Relaxed crystal structures

HgSe (P3221), relaxed in r2SCAN:
{"group": "P3_221", "cell": {"a": 4.419, "c": 9.893}, "sites": [["Hg", "3a", 0.7249, 0, "2/3"], ["Se", "3b", 0.4913, 0, "1/6"]]}

GeSe2 (P42/nmc), relaxed in r2SCAN:
{"group": "P4_2/nmc", "origin": 1, "cell": {"a": 3.688, "c": 11.808}, "sites": [["Ge", "2a", 0, 0, 0], ["Se", "4d", 0, 0.5, 0.1283]]}

GeS2 (P-3m1), relaxed in r2SCAN:
{"group": "P-3m1", "cell": {"a": 3.422, "c": 6.16}, "sites": [["Ge", "1a", 0, 0, 0], ["S", "2d", "1/3", "2/3", 0.2239]]}

GeSeS (Pmmn), relaxed in r2SCAN:
{"group": "Pmmn", "origin": 1, "cell": {"a": 3.54, "b": 3.646, "c": 11.63}, "sites": [["Ge", "2a", 0, 0, 0.2417], ["Se", "2b", 0, 0.5, 0.3723], ["S", "2b", 0, 0.5, 0.8786]]}

GeSeS (P42/nmc), relaxed in r2SCAN:
{"group": "P4_2/nmc", "origin": 1, "cell": {"a": 7.265, "c": 11.788}, "sites": [["Ge", "8g", 0, 0.2485, 0.1096], ["Se", "8f", 0.2697, 0.2697, 0], ["S", "4c", 0, 0, 0.2265], ["S", "4d", 0, 0.5, 0.2236]]}

GeSe2 (P42/nmc), relaxed in r2SCAN:
{"group": "P4_2/nmc", "origin": 1, "cell": {"a": 7.442, "c": 14.063}, "sites": [["Ge", "8g", 0, 0.2467, 0.0911], ["Se", "8f", 0.2656, 0.2656, 0], ["Se", "4c", 0, 0, 0.1995], ["Se", "4d", 0, 0.5, 0.1949]]}

HgS (Pm-3n), relaxed in r2SCAN:
{"group": "Pm-3n", "cell": {"a": 7.292}, "sites": [["Hg", "6c", 0.25, 0, 0.5], ["S", "6d", 0.25, 0.5, 0]]}
